Relaxed surfaces of GeGa2Ni2 (P-3m1)

Miller indices refer to the conventional cell with roughly a = 4.0 Å, c = 5.0 Å. A slab's termination, or an adsorbate's site, needn't be the most stable one. Unless it was free, the lattice is the bulk crystal's, which may come from another functional.

A (11-20) slab (12 Ga, 6 Ge and 12 Ni atoms), relaxed in r2SCAN:
30
Lattice="4.9065 0 0 0 6.9511 0 0 0 24.0131" pbc="T T F"
Ge 0 0 6.89
Ga 1.74 2.387 6.916
Ga 3.167 4.565 6.916
Ni 4.216 2.279 7.085
Ni 0.691 4.672 7.085
Ga 3.11 1.139 8.903
Ga 1.796 5.812 8.903
Ge 0 3.476 8.996
Ni 0.689 1.133 9.067
Ni 4.217 5.818 9.067
Ge 0 0 11.025
Ga 1.809 2.3 10.976
Ni 4.217 2.328 11.015
Ni 0.69 4.623 11.015
Ga 3.098 4.651 10.976
Ni 0.69 1.147 12.998
Ga 3.098 1.175 13.037
Ge 0 3.476 12.988
Ga 1.809 5.776 13.037
Ni 4.217 5.804 12.998
Ni 4.217 2.343 14.946
Ni 0.689 4.608 14.946
Ge 0 0 15.017
Ga 1.796 2.337 15.11
Ga 3.11 4.615 15.11
Ni 0.691 1.197 16.928
Ni 4.216 5.755 16.928
Ga 3.167 1.089 17.097
Ge 0 3.476 17.123
Ga 1.74 5.862 17.097

A (01-11) slab (10 Ga, 5 Ge and 10 Ni atoms), relaxed in r2SCAN:
25
Lattice="4.0132 0 0 -2.0066 6.0128 0 0 0 27.0392" pbc="T T F"
Ga 2.007 3.459 7.205
Ni 0 4.845 7.485
Ge 0 0.098 7.704
Ni 2.007 1.258 8.36
Ga 0 2.759 8.665
Ga 0 5.249 9.85
Ni 0 0.782 10.163
Ge 2.007 2.023 10.651
Ni 0 3.25 11.246
Ga 2.007 4.806 11.532
Ga 0 1.218 12.663
Ni 2.007 2.783 12.987
Ge 0 4.018 13.52
Ni 2.007 5.253 14.052
Ga 2.007 0.805 14.376
Ga 2.007 3.23 15.508
Ni 0 4.786 15.793
Ge 0 0.001 16.388
Ni 2.007 1.241 16.877
Ga 0 2.787 17.189
Ga 0 5.277 18.375
Ni 0 0.765 18.679
Ge 2.007 1.925 19.335
Ni 0 3.191 19.554
Ga 2.007 4.577 19.834

A (10-10) slab (16 Ga, 8 Ge and 16 Ni atoms), relaxed in r2SCAN:
40
Lattice="4.9065 0 0 0 8.0265 0 0 0 27.8823" pbc="T T F"
Ge 0.347 0 6.982
Ga 3.245 1.952 8.129
Ga 3.245 6.075 8.129
Ni 0.761 1.914 8.252
Ni 0.761 6.113 8.252
Ga 1.811 4.013 8.798
Ga 1.856 0 9.306
Ni 4.285 4.013 9.267
Ni 4.265 0 9.426
Ge 0.062 2.04 10.478
Ge 0.062 5.986 10.478
Ga 3.071 4.013 11.405
Ga 3.13 0 11.622
Ni 0.709 0 11.685
Ni 0.671 4.013 11.707
Ga 1.813 2.037 12.782
Ni 4.217 2.004 12.79
Ga 1.813 5.989 12.782
Ni 4.217 6.022 12.79
Ge 0.063 0 13.942
Ge 4.844 4.013 13.94
Ni 0.69 2.009 15.093
Ga 3.094 1.976 15.1
Ni 0.69 6.018 15.093
Ga 3.094 6.05 15.1
Ni 4.236 0 16.175
Ni 4.197 4.013 16.197
Ga 1.777 4.013 16.261
Ga 1.836 0 16.477
Ge 4.844 1.973 17.404
Ge 4.844 6.053 17.404
Ni 0.642 4.013 18.456
Ni 0.622 0 18.616
Ga 3.05 4.013 18.576
Ga 3.095 0 19.085
Ni 4.145 2.099 19.631
Ni 4.145 5.927 19.631
Ga 1.662 2.061 19.753
Ga 1.662 5.965 19.753
Ge 4.56 4.013 20.9

A (01-12) slab (12 Ga, 6 Ge and 12 Ni atoms), relaxed in r2SCAN:
30
Lattice="4.0132 0 0 0 8.5084 0 0 0 24.25" pbc="T T F"
Ga 0 3 6.788
Ge 0 0.077 6.938
Ga 0 5.657 7.15
Ni 2.007 7.274 7.129
Ni 2.007 1.338 7.26
Ge 2.007 2.949 8.926
Ga 2.007 5.742 8.935
Ni 0 1.532 9.036
Ni 0 4.207 9.3
Ga 2.007 8.489 9.253
Ga 0 0.105 10.982
Ni 2.007 4.359 11.057
Ge 0 5.705 11.102
Ga 0 2.758 11.241
Ni 2.007 7.038 11.224
Ga 2.007 2.931 13.009
Ni 0 7.159 13.026
Ge 2.007 8.492 13.148
Ni 0 1.33 13.193
Ga 2.007 5.584 13.268
Ni 2.007 1.482 14.95
Ga 0 5.708 14.997
Ni 2.007 4.157 15.214
Ge 0 2.74 15.324
Ga 0 8.455 15.315
Ni 0 4.351 16.99
Ga 2.007 0.032 17.1
Ni 0 6.923 17.121
Ge 2.007 5.612 17.312
Ga 2.007 2.689 17.462

A (02-21) slab (28 Ga, 14 Ge and 28 Ni atoms), relaxed in r2SCAN:
70
Lattice="8.0265 0 0 -2.0066 10.4103 0 0 0 25.4465" pbc="T T F"
Ge 0 0.242 6.943
Ga 1.947 3.444 7.359
Ga 6.077 3.447 7.362
Ga 4.013 2.128 7.907
Ni 4.014 4.669 7.909
Ni 1.902 1.055 8.007
Ni 6.123 1.053 8.004
Ni -0.002 4.752 7.983
Ge 2.023 5.87 8.473
Ge 6.003 5.889 8.466
Ga -0.006 9.188 8.648
Ga 4.019 9.182 8.645
Ga -0.001 2.432 8.654
Ni 4.012 0.187 9.417
Ni 4.012 6.846 9.4
Ni 0.001 6.871 9.404
Ni 0.001 0.147 9.577
Ga 6.011 8.238 10.133
Ga 2.014 8.257 10.081
Ge 2.043 1.213 10.324
Ge 5.984 1.208 10.316
Ga 4.014 4.417 10.251
Ga 0.002 4.519 10.378
Ni 2.006 5.924 11
Ni 6.018 5.909 11.006
Ni 0.006 2.231 11.219
Ni 4.009 2.218 11.272
Ge 4.014 6.927 11.825
Ge -0.002 6.996 11.797
Ga 2.025 3.638 11.87
Ga 6.003 3.639 11.87
Ga 2.003 10.252 11.918
Ga 6.024 10.259 11.978
Ni 2.003 1.287 12.749
Ni 6.025 1.306 12.713
Ni 2.01 7.98 12.698
Ni 6.015 7.961 12.733
Ga 0.004 9.425 13.528
Ga 4.009 9.418 13.469
Ge 0 2.339 13.621
Ge 4.015 2.27 13.65
Ga 1.988 5.628 13.577
Ga 6.037 5.627 13.577
Ni 0.005 7.048 14.175
Ni 4.008 7.035 14.227
Ni 2.007 3.342 14.447
Ni 6.022 3.357 14.44
Ga 4.012 4.747 15.068
Ge 1.971 8.053 15.123
Ge 6.055 8.058 15.13
Ga 0 4.849 15.196
Ga 6.029 1.028 15.313
Ga 1.999 1.009 15.365
Ni 4.012 9.119 15.869
Ni 0.001 2.421 16.046
Ni 4.012 2.395 16.043
Ni 0.001 9.079 16.03
Ga -0.006 0.084 16.802
Ga 4.019 0.079 16.798
Ga 4.014 6.834 16.793
Ge 1.99 3.396 16.973
Ge 6.037 3.377 16.98
Ni 2.111 8.211 17.439
Ni 5.917 8.213 17.443
Ni 4.015 4.515 17.464
Ni -0.001 4.597 17.538
Ga 0 7.138 17.54
Ga 2.066 5.822 18.087
Ga 5.963 5.82 18.084
Ge 4.013 9.024 18.503
